Relaxed point defects in LuCu4Be (R3m)

Each is one defect in a periodic cell, named by the atoms that it adds and removes. Nearby atoms may have rearranged, and its site needn't be the most stable one. Unless it was free, the lattice is the bulk crystal's, which may come from another functional.

One interstitial H atom (Be2Cu8HLu2), relaxed in r2SCAN with the lattice free:
13
Lattice="-4.9242 0.0576 0.0002 2.4121 4.178 0 -4.8905 -2.7471 -7.6896" pbc="T T T"
Lu -2.526 1.361 -7.607
Cu -6.175 -0.694 -6.173
Cu -4.983 1.371 -6.173
Cu -3.736 -0.726 -6.131
Cu -2.53 1.363 -4.703
Be -4.938 -0.032 -4.303
Lu -4.976 2.776 -3.783
Cu -3.705 0.654 -2.392
Cu -2.504 2.735 -2.392
Cu -1.273 0.637 -2.347
Cu -0.262 2.839 -0.855
Be -2.405 1.291 -0.444
H -3.782 2.086 -0.22
